Relaxed structures from a DFT study of the hcp Ru(0001) / 7.1 O atoms per nm² / fcc Rh(111) junction

They can include metastable forms and reference structures, such as a clean host or a free molecule. Learned potentials proposed many of the starting structures, and made any amorphous part.

The stack (O4Rh45Ru44), relaxed in r2SCAN under constraints:
93
Lattice="8.0879 0 0 -4.0439 7.0043 0 0 0 34" pbc="T T F"
Ru 0 1.557 6.5
Ru 2.696 1.557 6.5
Ru 5.392 1.557 6.5
Ru -1.348 3.891 6.5
Ru 1.348 3.891 6.5
Ru 4.044 3.891 6.5
Ru -2.696 6.226 6.5
Ru 0 6.226 6.5
Ru 2.696 6.226 6.5
Ru 0 0 8.635
Ru 2.696 0 8.635
Ru 5.392 0 8.635
Ru -1.348 2.335 8.635
Ru 1.348 2.335 8.635
Ru 4.044 2.335 8.635
Ru -2.696 4.67 8.635
Ru 0 4.67 8.635
Ru 2.696 4.67 8.635
Ru 0.005 1.558 10.728
Ru 5.392 1.556 10.749
Ru 2.696 6.226 10.748
Ru 2.692 1.563 10.766
Ru -1.345 3.882 10.764
Ru 1.351 3.884 10.766
Ru 4.042 3.891 10.775
Ru -2.703 6.233 10.764
Ru 0.002 6.227 10.774
Ru 8.066 0.015 12.925
Ru 1.35 2.336 12.95
Ru 4.045 2.323 12.928
Ru 6.743 2.308 12.925
Ru -2.684 4.676 12.884
Ru 0.009 4.687 12.867
Ru 2.686 4.675 12.928
Ru -1.328 7.003 12.867
Ru 1.334 6.996 12.873
Ru 5.389 1.638 15.025
Ru -1.261 3.798 14.951
Ru 3.964 3.846 15.031
Ru 2.765 6.182 15.025
Ru -2.734 6.348 14.952
Ru -0.009 1.552 15.127
Ru 2.73 1.64 15.054
Ru 1.438 3.879 15.054
O 0.024 4.835 15.938
O -1.191 6.941 15.936
O 1.232 6.938 15.894
O -2.626 4.71 15.995
Rh 0.019 0.033 17.385
Rh -1.313 2.34 17.385
Rh 1.372 2.352 17.423
Rh 4.053 2.37 17.431
Rh 2.73 4.666 17.431
Rh 5.444 0.035 17.817
Rh 2.713 0.047 17.857
Rh -2.694 4.676 17.926
Rh 0.045 4.668 17.858
Rh 0.042 1.583 19.751
Rh 5.447 1.636 19.844
Rh 2.788 6.237 19.844
Rh 2.747 1.624 19.879
Rh -1.283 3.892 19.948
Rh 1.428 3.907 19.88
Rh 4.051 3.898 19.915
Rh -2.664 6.289 19.948
Rh 0.052 6.259 19.943
Rh 0.044 0.048 22.079
Rh 2.75 0.042 22.108
Rh 5.453 0.041 22.09
Rh -1.29 2.358 22.08
Rh 1.393 2.367 22.075
Rh 4.103 2.363 22.087
Rh -2.644 4.705 22.107
Rh 0.058 4.703 22.108
Rh 2.745 4.716 22.085
Rh 1.4 0.81 24.248
Rh 4.096 0.81 24.248
Rh 6.792 0.81 24.248
Rh 0.052 3.145 24.248
Rh 2.748 3.145 24.248
Rh 5.444 3.145 24.248
Rh -1.296 5.48 24.248
Rh 1.4 5.48 24.248
Rh 4.096 5.48 24.248
Rh 0.052 1.589 26.439
Rh 2.748 1.589 26.439
Rh 5.444 1.589 26.439
Rh -1.296 3.923 26.439
Rh 1.4 3.923 26.439
Rh 4.096 3.923 26.439
Rh -2.644 6.258 26.439
Rh 0.052 6.258 26.439
Rh 2.748 6.258 26.439

The stack (O4Rh44Ru44), relaxed in r2SCAN under constraints:
92
Lattice="8.0879 0 0 -4.0439 7.0043 0 0 0 34" pbc="T T F"
Ru 0 1.557 6.5
Ru 2.696 1.557 6.5
Ru 5.392 1.557 6.5
Ru -1.348 3.891 6.5
Ru 1.348 3.891 6.5
Ru 4.044 3.891 6.5
Ru -2.696 6.226 6.5
Ru 0 6.226 6.5
Ru 2.696 6.226 6.5
Ru 0 0 8.635
Ru 2.696 0 8.635
Ru 5.392 0 8.635
Ru -1.348 2.335 8.635
Ru 1.348 2.335 8.635
Ru 4.044 2.335 8.635
Ru -2.696 4.67 8.635
Ru 0 4.67 8.635
Ru 2.696 4.67 8.635
Ru -0.001 1.557 10.723
Ru -0.002 6.226 10.745
Ru 2.689 1.562 10.768
Ru 5.4 1.563 10.767
Ru -1.351 3.882 10.77
Ru 1.349 3.883 10.769
Ru 4.043 3.892 10.762
Ru -2.705 6.229 10.769
Ru 2.705 6.23 10.768
Ru 2.641 0.035 12.88
Ru 5.466 0.044 12.867
Ru 4.054 2.352 12.932
Ru 0.002 4.606 12.879
Ru 2.716 4.671 12.931
Ru 5.373 4.659 12.922
Ru 1.352 2.338 12.951
Ru 6.733 2.331 12.965
Ru 4.036 7.001 12.965
O 0.03 6.245 13.918
Ru 2.707 1.649 15.028
Ru -1.435 3.845 15.044
Ru 1.433 3.857 15.029
Ru -2.78 6.174 15.044
Ru 0.011 1.564 15.117
Ru 5.411 1.615 15.109
Ru 4.052 3.896 15.141
Ru 2.754 6.214 15.11
O 0.014 4.835 15.853
O -1.198 6.934 15.852
O 5.516 0.073 16.208
Rh 0.006 0.008 17.346
Rh -1.338 2.34 17.346
Rh 1.344 2.335 17.338
Rh 4.043 2.362 17.347
Rh 2.718 4.656 17.346
Rh 5.371 4.659 17.339
Rh 2.698 0.017 17.728
Rh 0.016 4.666 17.73
Rh 6.707 0.76 19.578
Rh 2.674 3.102 19.594
Rh 5.382 3.102 19.598
Rh 4.029 5.444 19.597
Rh 1.286 0.801 19.675
Rh 4.093 0.794 19.654
Rh -0.011 3.049 19.674
Rh -1.4 5.42 19.713
Rh 1.384 5.484 19.657
Rh 4.027 2.328 21.841
Rh 6.715 2.325 21.842
Rh 2.682 4.656 21.841
Rh 5.37 4.656 21.846
Rh 1.333 6.994 21.834
Rh 4.024 6.987 21.842
Rh 1.335 2.326 21.854
Rh -0.01 4.659 21.864
Rh -1.362 7 21.865
Rh -0.016 1.55 24.007
Rh 2.68 1.55 24.007
Rh 5.376 1.55 24.007
Rh -1.364 3.885 24.007
Rh 1.332 3.885 24.007
Rh 4.028 3.885 24.007
Rh -2.712 6.219 24.007
Rh -0.016 6.219 24.007
Rh 2.68 6.219 24.007
Rh 1.332 0.771 26.198
Rh 4.028 0.771 26.198
Rh 6.724 0.771 26.198
Rh -0.016 3.106 26.198
Rh 2.68 3.106 26.198
Rh 5.376 3.106 26.198
Rh -1.364 5.441 26.198
Rh 1.332 5.441 26.198
Rh 4.028 5.441 26.198

The stack (O4Rh45Ru44), relaxed in r2SCAN under constraints:
93
Lattice="8.0879 0 0 -4.0439 7.0043 0 0 0 34" pbc="T T F"
Ru 0 1.557 6.5
Ru 2.696 1.557 6.5
Ru 5.392 1.557 6.5
Ru -1.348 3.891 6.5
Ru 1.348 3.891 6.5
Ru 4.044 3.891 6.5
Ru -2.696 6.226 6.5
Ru 0 6.226 6.5
Ru 2.696 6.226 6.5
Ru 0 0 8.635
Ru 2.696 0 8.635
Ru 5.392 0 8.635
Ru -1.348 2.335 8.635
Ru 1.348 2.335 8.635
Ru 4.044 2.335 8.635
Ru -2.696 4.67 8.635
Ru 0 4.67 8.635
Ru 2.696 4.67 8.635
Ru -0.001 1.561 10.738
Ru -0.004 6.23 10.734
Ru 2.688 1.56 10.765
Ru 5.398 1.566 10.772
Ru -1.355 3.881 10.777
Ru 1.344 3.884 10.773
Ru 4.046 3.891 10.762
Ru -2.696 6.225 10.758
Ru 2.704 6.233 10.77
Ru 0.027 0.008 12.936
Ru 2.646 0.026 12.885
Ru 5.439 0.03 12.876
Ru 1.338 2.333 12.943
Ru 4.045 2.347 12.945
Ru 6.736 2.334 12.946
Ru -0.013 4.585 12.883
Ru 5.388 4.649 12.941
Ru 2.697 4.658 12.899
O 0.004 6.185 13.945
Ru 1.167 3.804 15.045
Ru 4.14 3.829 15.047
Ru -2.761 6.155 15.041
Ru 2.773 6.336 14.97
Ru 5.38 1.642 15.09
Ru 2.666 1.679 15.065
Ru 0.015 1.54 15.161
Ru -1.389 3.829 15.227
O -1.228 6.945 15.873
O 1.172 6.894 15.901
O 2.607 4.67 15.956
Rh 1.31 2.29 17.42
Rh 4.024 2.327 17.435
Rh 6.719 2.293 17.42
Rh 5.378 4.63 17.405
Rh 4.018 6.966 17.398
Rh -0.053 4.576 17.494
Rh -1.371 6.974 17.779
Rh 1.312 6.974 17.806
Rh 2.658 4.629 17.869
Rh 5.357 3.077 19.718
Rh 1.291 0.76 19.807
Rh 6.759 0.754 19.8
Rh 2.679 3.016 19.822
Rh -0.012 3.075 19.752
Rh -1.369 5.357 19.796
Rh 4.079 5.441 19.807
Rh 4.024 0.778 19.858
Rh 1.281 5.404 19.875
Rh 1.32 2.298 22.004
Rh 4.029 2.302 22.014
Rh 6.718 2.298 21.992
Rh -0.027 4.622 22.018
Rh 2.679 4.628 22.022
Rh 5.368 4.622 22.003
Rh -1.373 6.959 22.015
Rh 1.332 6.967 22.028
Rh 4.021 6.96 22.013
Rh -0.023 1.519 24.169
Rh 2.673 1.519 24.169
Rh 5.369 1.519 24.169
Rh -1.371 3.854 24.169
Rh 1.325 3.854 24.169
Rh 4.021 3.854 24.169
Rh -2.719 6.189 24.169
Rh -0.023 6.189 24.169
Rh 2.673 6.189 24.169
Rh 1.325 0.741 26.36
Rh 4.021 0.741 26.36
Rh 6.717 0.741 26.36
Rh -0.023 3.076 26.36
Rh 2.673 3.076 26.36
Rh 5.369 3.076 26.36
Rh -1.371 5.411 26.36
Rh 1.325 5.411 26.36
Rh 4.021 5.411 26.36

The stack (O4Rh45Ru45), relaxed in r2SCAN under constraints:
94
Lattice="8.0879 0 0 -4.0439 7.0043 0 0 0 34" pbc="T T F"
Ru 0 1.557 6.5
Ru 2.696 1.557 6.5
Ru 5.392 1.557 6.5
Ru -1.348 3.891 6.5
Ru 1.348 3.891 6.5
Ru 4.044 3.891 6.5
Ru -2.696 6.226 6.5
Ru 0 6.226 6.5
Ru 2.696 6.226 6.5
Ru 0 0 8.635
Ru 2.696 0 8.635
Ru 5.392 0 8.635
Ru -1.348 2.335 8.635
Ru 1.348 2.335 8.635
Ru 4.044 2.335 8.635
Ru -2.696 4.67 8.635
Ru 0 4.67 8.635
Ru 2.696 4.67 8.635
Ru 2.689 6.223 10.749
Ru 0.006 1.555 10.756
Ru 2.701 1.559 10.766
Ru 5.381 1.55 10.754
Ru -1.348 3.892 10.769
Ru 1.355 3.893 10.761
Ru 4.033 3.886 10.753
Ru -2.695 6.233 10.755
Ru 0.004 6.232 10.761
Ru 2.709 0.017 12.927
Ru 1.369 2.337 12.926
Ru 4.035 2.329 12.938
Ru 6.735 2.298 12.857
Ru 0.019 4.681 12.872
Ru 5.358 4.683 12.857
Ru 4.041 7.003 12.876
Ru 5.379 0 12.96
Ru 2.691 4.658 12.961
Ru -1.393 3.865 14.852
Ru 0.062 1.577 14.983
Ru -2.647 6.269 14.982
Ru 5.284 1.494 15.106
Ru 1.438 3.814 15.086
Ru 3.936 3.83 15.106
Ru 2.561 6.149 15.086
Ru -0.022 6.344 15.086
Ru 2.714 1.568 15.261
O 6.728 2.331 16.13
O -0.049 4.642 16.084
O 5.383 4.661 16.13
O 3.986 6.97 16.119
Rh 2.669 0.007 17.593
Rh 1.342 2.305 17.592
Rh 3.982 2.295 17.584
Rh 2.653 4.631 17.594
Rh 1.296 6.982 17.595
Rh -0.011 4.661 18.04
Rh 6.706 2.306 18.083
Rh 5.35 4.655 18.083
Rh 3.993 6.975 18.067
Rh 4.041 0.78 19.933
Rh 2.694 3.112 19.931
Rh 1.372 0.794 20.034
Rh 1.379 5.467 20.035
Rh 6.716 0.765 20.139
Rh 0.022 3.104 20.098
Rh 5.361 3.096 20.137
Rh 4.021 5.433 20.139
Rh -1.345 5.475 20.097
Rh 2.705 1.563 22.231
Rh 0.008 1.554 22.277
Rh 5.376 1.551 22.282
Rh -1.345 3.895 22.285
Rh 1.36 3.894 22.252
Rh 4.03 3.881 22.283
Rh -2.695 6.236 22.276
Rh 0.007 6.236 22.252
Rh 2.688 6.224 22.303
Rh 1.345 2.331 24.436
Rh 4.041 2.331 24.436
Rh 6.737 2.331 24.436
Rh -0.003 4.666 24.436
Rh 2.693 4.666 24.436
Rh 5.389 4.666 24.436
Rh -1.351 7.001 24.436
Rh 1.345 7.001 24.436
Rh 4.041 7.001 24.436
Rh 1.345 0.775 26.627
Rh 4.041 0.775 26.627
Rh 6.737 0.775 26.627
Rh -0.003 3.11 26.627
Rh 2.693 3.11 26.627
Rh 5.389 3.11 26.627
Rh -1.351 5.444 26.627
Rh 1.345 5.444 26.627
Rh 4.041 5.444 26.627

The stack (O4Rh45Ru43), relaxed in r2SCAN under constraints:
92
Lattice="8.0879 0 0 -4.0439 7.0043 0 0 0 34" pbc="T T F"
Ru 0 1.557 6.5
Ru 2.696 1.557 6.5
Ru 5.392 1.557 6.5
Ru -1.348 3.891 6.5
Ru 1.348 3.891 6.5
Ru 4.044 3.891 6.5
Ru -2.696 6.226 6.5
Ru 0 6.226 6.5
Ru 2.696 6.226 6.5
Ru 0 0 8.635
Ru 2.696 0 8.635
Ru 5.392 0 8.635
Ru -1.348 2.335 8.635
Ru 1.348 2.335 8.635
Ru 4.044 2.335 8.635
Ru -2.696 4.67 8.635
Ru 0 4.67 8.635
Ru 2.696 4.67 8.635
Ru 2.696 1.56 10.741
Ru -0.002 6.232 10.746
Ru -0.004 1.559 10.752
Ru 5.398 1.564 10.774
Ru -1.346 3.893 10.763
Ru 1.349 3.889 10.775
Ru 4.046 3.886 10.769
Ru -2.704 6.224 10.775
Ru 2.7 6.224 10.766
Ru 2.622 0.008 12.88
Ru 5.464 0.042 12.911
Ru -1.338 2.338 12.931
Ru 1.313 2.356 12.902
Ru 0.012 4.638 12.899
Ru 5.375 4.673 12.928
Ru 4.032 6.995 12.929
Ru 4.088 2.368 12.953
Ru 2.714 4.678 12.956
O -0.003 6.288 13.972
O 2.672 1.596 14.112
Ru -1.414 3.861 15.024
Ru -0.029 1.548 15.11
Ru 5.529 1.602 15.087
Ru 1.455 3.78 15.057
Ru 4.086 3.974 15.121
Ru -2.806 6.187 15.106
Ru 2.774 6.219 15.102
O 0.068 4.885 15.743
O 4.023 0.726 16.148
Rh 0.005 0.035 17.301
Rh 1.352 2.344 17.282
Rh -1.29 2.383 17.332
Rh 4.04 2.39 17.297
Rh -2.687 4.682 17.31
Rh 2.716 4.672 17.295
Rh 5.457 0.011 17.352
Rh -1.442 7 17.358
Rh 0.023 4.704 17.631
Rh 2.715 3.124 19.546
Rh 1.364 0.79 19.575
Rh 4.06 0.786 19.598
Rh 6.749 0.794 19.576
Rh 0.023 3.08 19.623
Rh 5.401 3.122 19.563
Rh -1.375 5.488 19.625
Rh 1.406 5.49 19.624
Rh 4.058 5.455 19.571
Rh 0.012 0.014 21.786
Rh 2.708 0.012 21.798
Rh 5.41 0.013 21.797
Rh -1.34 2.35 21.786
Rh 1.372 2.343 21.783
Rh 4.059 2.351 21.785
Rh -2.682 4.674 21.793
Rh 0.015 4.679 21.788
Rh 2.713 4.676 21.793
Rh 0.016 1.571 23.95
Rh 2.712 1.571 23.95
Rh 5.408 1.571 23.95
Rh -1.332 3.906 23.95
Rh 1.364 3.906 23.95
Rh 4.06 3.906 23.95
Rh -2.68 6.241 23.95
Rh 0.016 6.241 23.95
Rh 2.712 6.241 23.95
Rh 1.364 0.793 26.141
Rh 4.06 0.793 26.141
Rh 6.756 0.793 26.141
Rh 0.016 3.128 26.141
Rh 2.712 3.128 26.141
Rh 5.408 3.128 26.141
Rh -1.332 5.463 26.141
Rh 1.364 5.463 26.141
Rh 4.06 5.463 26.141

One of the parted halves (O4Ru44), relaxed in r2SCAN with the first 18 atoms held:
48
Lattice="8.0879 0 0 -4.0439 7.0043 0 0 0 34" pbc="T T F"
Ru 0 1.557 6.5
Ru 2.696 1.557 6.5
Ru 5.392 1.557 6.5
Ru -1.348 3.891 6.5
Ru 1.348 3.891 6.5
Ru 4.044 3.891 6.5
Ru -2.696 6.226 6.5
Ru 0 6.226 6.5
Ru 2.696 6.226 6.5
Ru 0 0 8.635
Ru 2.696 0 8.635
Ru 5.392 0 8.635
Ru -1.348 2.335 8.635
Ru 1.348 2.335 8.635
Ru 4.044 2.335 8.635
Ru -2.696 4.67 8.635
Ru 0 4.67 8.635
Ru 2.696 4.67 8.635
Ru -1.349 3.89 10.749
Ru 1.349 3.89 10.749
Ru -2.697 6.221 10.745
Ru 0 6.218 10.747
Ru 2.697 6.221 10.745
Ru 0 1.548 10.776
Ru 2.703 1.551 10.768
Ru 5.386 1.551 10.768
Ru 4.044 3.887 10.761
Ru 1.353 2.33 12.891
Ru 6.736 2.33 12.891
Ru 4.045 2.376 12.945
Ru 2.701 4.65 12.864
Ru 5.388 4.65 12.864
Ru -1.349 6.994 12.911
Ru 1.35 6.994 12.91
Ru 4.045 6.988 12.949
Ru 0.001 4.618 12.959
Ru 0.001 6.251 14.916
Ru 0.001 1.488 15.04
Ru 2.778 1.499 15.008
Ru 5.312 1.499 15.008
Ru -2.667 6.298 15.011
Ru 2.668 6.299 15.01
Ru -1.335 3.917 15.066
Ru 1.336 3.917 15.066
O 1.463 2.26 16.213
O 6.625 2.259 16.214
O -2.577 4.865 16.171
O 2.576 4.867 16.171

One of the parted halves (O3Ru44), relaxed in r2SCAN with the first 18 atoms held:
47
Lattice="8.0879 0 0 -4.0439 7.0043 0 0 0 34" pbc="T T F"
Ru 0 1.557 6.5
Ru 2.696 1.557 6.5
Ru 5.392 1.557 6.5
Ru -1.348 3.891 6.5
Ru 1.348 3.891 6.5
Ru 4.044 3.891 6.5
Ru -2.696 6.226 6.5
Ru 0 6.226 6.5
Ru 2.696 6.226 6.5
Ru 0 0 8.635
Ru 2.696 0 8.635
Ru 5.392 0 8.635
Ru -1.348 2.335 8.635
Ru 1.348 2.335 8.635
Ru 4.044 2.335 8.635
Ru -2.696 4.67 8.635
Ru 0 4.67 8.635
Ru 2.696 4.67 8.635
Ru -1.351 3.893 10.742
Ru -2.704 6.221 10.748
Ru 2.697 6.221 10.739
Ru -0.005 1.551 10.772
Ru 2.699 1.556 10.77
Ru 5.385 1.556 10.764
Ru 1.348 3.893 10.75
Ru 4.039 3.89 10.759
Ru 0 6.219 10.769
Ru 0 0.003 12.948
Ru 1.354 2.332 12.877
Ru 6.738 2.335 12.907
Ru 4.048 2.366 12.931
Ru 2.72 4.641 12.919
Ru 5.384 4.657 12.863
Ru -1.36 7.001 12.915
Ru 1.333 6.993 12.9
Ru -0.01 4.635 12.951
Ru 0.035 6.245 14.938
Ru 2.635 6.206 14.928
Ru -0.027 1.512 15.043
Ru 2.768 1.514 15.01
Ru 5.305 1.475 15.002
Ru 1.379 3.981 15.004
Ru -2.704 6.29 15.006
Ru -1.367 3.925 15.066
O -2.702 4.818 16.123
O 6.603 2.255 16.213
O 1.454 2.409 16.161

One of the parted halves (ORh45), relaxed in r2SCAN with the first 18 atoms held:
46
Lattice="8.0879 0 0 -4.0439 7.0043 0 0 0 34" pbc="T T F"
Rh 0.002 0.003 24.138
Rh 2.698 0.003 24.138
Rh 5.394 0.003 24.138
Rh -1.346 2.338 24.138
Rh 1.35 2.338 24.138
Rh 4.046 2.338 24.138
Rh -2.694 4.672 24.138
Rh 0.002 4.672 24.138
Rh 2.698 4.672 24.138
Rh 0.002 1.559 26.329
Rh 2.698 1.559 26.329
Rh 5.394 1.559 26.329
Rh -1.346 3.894 26.329
Rh 1.35 3.894 26.329
Rh 4.046 3.894 26.329
Rh -2.694 6.229 26.329
Rh 0.002 6.229 26.329
Rh 2.698 6.229 26.329
O -1.346 5.448 16.375
Rh 2.698 0.046 17.536
Rh 0.041 4.646 17.535
Rh 5.355 4.646 17.535
Rh 5.432 0.017 17.631
Rh 8.052 0.017 17.63
Rh 1.348 2.332 17.636
Rh 4.048 2.332 17.636
Rh 6.742 2.29 17.628
Rh 2.697 4.668 17.637
Rh 2.698 1.547 19.765
Rh 0.006 1.558 19.774
Rh 5.389 1.558 19.774
Rh -1.346 3.895 19.784
Rh 1.342 3.895 19.763
Rh 4.053 3.895 19.764
Rh -2.69 6.223 19.785
Rh -0.004 6.223 19.785
Rh 2.697 6.222 19.776
Rh 1.353 0.783 21.954
Rh 4.042 0.783 21.954
Rh 6.742 0.779 21.96
Rh 0.006 3.114 21.954
Rh 2.698 3.113 22.001
Rh 5.389 3.114 21.954
Rh -1.346 5.448 21.96
Rh 1.352 5.443 21.954
Rh 4.043 5.444 21.954

One of the parted halves (O2Ru44), relaxed in r2SCAN with the first 18 atoms held:
46
Lattice="8.0879 0 0 -4.0439 7.0043 0 0 0 34" pbc="T T F"
Ru 0 1.557 6.5
Ru 2.696 1.557 6.5
Ru 5.392 1.557 6.5
Ru -1.348 3.891 6.5
Ru 1.348 3.891 6.5
Ru 4.044 3.891 6.5
Ru -2.696 6.226 6.5
Ru 0 6.226 6.5
Ru 2.696 6.226 6.5
Ru 0 0 8.635
Ru 2.696 0 8.635
Ru 5.392 0 8.635
Ru -1.348 2.335 8.635
Ru 1.348 2.335 8.635
Ru 4.044 2.335 8.635
Ru -2.696 4.67 8.635
Ru 0 4.67 8.635
Ru 2.696 4.67 8.635
Ru -1.351 3.897 10.746
Ru 1.351 3.897 10.746
Ru -2.703 6.222 10.744
Ru 2.702 6.222 10.744
Ru 0 1.555 10.765
Ru 2.7 1.56 10.764
Ru 5.387 1.56 10.764
Ru 4.044 3.889 10.754
Ru 0 6.22 10.793
Ru 0 0.016 12.932
Ru -1.345 2.333 12.888
Ru 1.345 2.333 12.887
Ru 4.044 2.356 12.919
Ru 2.727 4.645 12.91
Ru 5.362 4.645 12.911
Ru 0 4.652 12.947
Ru -1.349 7.003 12.909
Ru 1.349 7.003 12.909
Ru -2.675 6.207 14.933
Ru 2.678 6.206 14.934
Ru 2.773 1.499 15.004
Ru 5.314 1.5 15.004
Ru -1.407 4.01 15.002
Ru 1.408 4.01 15.001
Ru 0 6.245 14.962
Ru 0 1.534 15.051
O 1.47 2.422 16.148
O 6.617 2.422 16.149

One of the parted halves (O2Rh45), relaxed in r2SCAN with the first 18 atoms held:
47
Lattice="8.0879 0 0 -4.0439 7.0043 0 0 0 34" pbc="T T F"
Rh 0.002 0.003 24.138
Rh 2.698 0.003 24.138
Rh 5.394 0.003 24.138
Rh -1.346 2.338 24.138
Rh 1.35 2.338 24.138
Rh 4.046 2.338 24.138
Rh -2.694 4.672 24.138
Rh 0.002 4.672 24.138
Rh 2.698 4.672 24.138
Rh 0.002 1.559 26.329
Rh 2.698 1.559 26.329
Rh 5.394 1.559 26.329
Rh -1.346 3.894 26.329
Rh 1.35 3.894 26.329
Rh 4.046 3.894 26.329
Rh -2.694 6.229 26.329
Rh 0.002 6.229 26.329
Rh 2.698 6.229 26.329
O 6.75 0.782 16.353
O 4.051 3.897 16.391
Rh 1.326 6.989 17.539
Rh 0.033 0.021 17.555
Rh 2.693 0.008 17.632
Rh 4.016 2.303 17.557
Rh -1.315 2.351 17.557
Rh -2.657 4.692 17.558
Rh 0.009 4.659 17.63
Rh 2.657 4.656 17.561
Rh 1.362 2.339 17.655
Rh 0 1.556 19.809
Rh 2.706 1.557 19.773
Rh 5.39 1.56 19.782
Rh -1.357 3.885 19.752
Rh 1.353 3.899 19.773
Rh 4.049 3.892 19.815
Rh -2.706 6.22 19.752
Rh 0.008 6.229 19.769
Rh 2.7 6.221 19.782
Rh 1.349 0.773 21.964
Rh 4.042 0.771 21.954
Rh 6.742 0.779 21.964
Rh -0.004 3.116 21.964
Rh 2.691 3.11 21.962
Rh 5.401 3.116 21.956
Rh -1.345 5.45 22.003
Rh 1.342 5.45 21.954
Rh 4.051 5.453 21.955

One of the parted halves (O4RhRu44), relaxed in r2SCAN with the first 18 atoms held:
49
Lattice="8.0879 0 0 -4.0439 7.0043 0 0 0 34" pbc="T T F"
Ru 0 1.557 6.5
Ru 2.696 1.557 6.5
Ru 5.392 1.557 6.5
Ru -1.348 3.891 6.5
Ru 1.348 3.891 6.5
Ru 4.044 3.891 6.5
Ru -2.696 6.226 6.5
Ru 0 6.226 6.5
Ru 2.696 6.226 6.5
Ru 0 0 8.635
Ru 2.696 0 8.635
Ru 5.392 0 8.635
Ru -1.348 2.335 8.635
Ru 1.348 2.335 8.635
Ru 4.044 2.335 8.635
Ru -2.696 4.67 8.635
Ru 0 4.67 8.635
Ru 2.696 4.67 8.635
Ru -0.001 1.558 10.746
Ru 5.394 1.558 10.746
Ru 2.696 6.231 10.742
Ru 2.696 1.551 10.755
Ru -1.348 3.885 10.781
Ru 1.351 3.895 10.766
Ru 4.042 3.895 10.766
Ru -2.694 6.228 10.756
Ru -0.001 6.228 10.756
Ru 0.015 0 12.896
Ru 5.378 0 12.896
Ru -1.347 2.339 12.95
Ru 1.355 2.341 12.895
Ru 4.038 2.341 12.894
Ru -2.692 4.664 12.884
Ru -0.003 4.664 12.885
Ru 2.697 4.683 12.956
Ru -1.347 6.979 12.953
Ru 0.018 1.606 15.001
Rh 2.697 1.583 15.007
Ru 5.375 1.606 15
Ru 1.419 3.846 15.028
Ru 3.974 3.846 15.028
Ru 2.697 6.251 15.042
Ru -1.347 3.826 15.062
Ru -2.682 6.232 15.053
Ru -0.012 6.232 15.053
O 0.032 0.099 16.243
O 5.361 0.099 16.242
O 0.072 4.594 16.24
O 5.322 4.594 16.24

One of the parted halves (Rh44), relaxed in r2SCAN with the first 18 atoms held:
44
Lattice="8.0879 0 0 -4.0439 7.0043 0 0 0 34" pbc="T T F"
Rh 0.002 0.003 24.138
Rh 2.698 0.003 24.138
Rh 5.394 0.003 24.138
Rh -1.346 2.338 24.138
Rh 1.35 2.338 24.138
Rh 4.046 2.338 24.138
Rh -2.694 4.672 24.138
Rh 0.002 4.672 24.138
Rh 2.698 4.672 24.138
Rh 0.002 1.559 26.329
Rh 2.698 1.559 26.329
Rh 5.394 1.559 26.329
Rh -1.346 3.894 26.329
Rh 1.35 3.894 26.329
Rh 4.046 3.894 26.329
Rh -2.694 6.229 26.329
Rh 0.002 6.229 26.329
Rh 2.698 6.229 26.329
Rh 6.74 2.33 17.613
Rh 2.695 4.667 17.636
Rh 5.421 0.001 17.657
Rh 8.064 0 17.657
Rh 1.334 2.353 17.658
Rh 4.061 2.354 17.658
Rh 0.011 4.643 17.657
Rh 5.383 4.645 17.657
Rh 2.697 1.517 19.741
Rh -2.659 6.246 19.741
Rh -0.035 6.246 19.741
Rh 0.011 1.551 19.78
Rh 5.384 1.551 19.78
Rh -1.347 3.903 19.78
Rh 1.356 3.896 19.789
Rh 4.038 3.896 19.79
Rh 2.697 6.217 19.79
Rh 1.349 0.779 21.96
Rh 4.045 0.779 21.959
Rh 6.741 0.777 21.963
Rh 0.005 3.117 21.964
Rh 2.697 3.115 21.961
Rh 5.39 3.116 21.964
Rh -1.347 5.449 21.959
Rh 1.35 5.449 21.962
Rh 4.045 5.449 21.961

One of the parted halves (O3RhRu44), relaxed in r2SCAN with the first 18 atoms held:
48
Lattice="8.0879 0 0 -4.0439 7.0043 0 0 0 34" pbc="T T F"
Ru 0 1.557 6.5
Ru 2.696 1.557 6.5
Ru 5.392 1.557 6.5
Ru -1.348 3.891 6.5
Ru 1.348 3.891 6.5
Ru 4.044 3.891 6.5
Ru -2.696 6.226 6.5
Ru 0 6.226 6.5
Ru 2.696 6.226 6.5
Ru 0 0 8.635
Ru 2.696 0 8.635
Ru 5.392 0 8.635
Ru -1.348 2.335 8.635
Ru 1.348 2.335 8.635
Ru 4.044 2.335 8.635
Ru -2.696 4.67 8.635
Ru 0 4.67 8.635
Ru 2.696 4.67 8.635
Ru 5.393 1.557 10.737
Ru -0.001 1.559 10.765
Ru 2.698 1.554 10.75
Ru -1.347 3.887 10.782
Ru 1.351 3.893 10.764
Ru 4.044 3.892 10.755
Ru -2.692 6.228 10.77
Ru -0.001 6.228 10.753
Ru 2.694 6.229 10.751
Ru 1.349 2.332 12.898
Ru 4.046 2.349 12.907
Ru -2.697 4.671 12.875
Ru -0.003 4.667 12.924
Ru -4.036 6.996 12.901
Ru -1.356 6.985 12.935
Ru 1.346 6.997 12.889
Ru -1.346 2.335 12.951
Ru 2.711 4.682 12.951
Ru 0.014 1.648 15.027
Rh 2.686 1.592 15.001
Ru 5.364 1.585 14.997
Ru -1.279 3.845 15.031
Ru 3.994 3.84 15.027
Ru 1.345 3.85 14.965
Ru -0.038 6.207 15.007
Ru -2.654 6.234 15.061
Ru 2.677 6.22 15.05
O 5.3 0.034 16.223
O 0.02 0.09 16.223
O 5.398 4.563 16.213
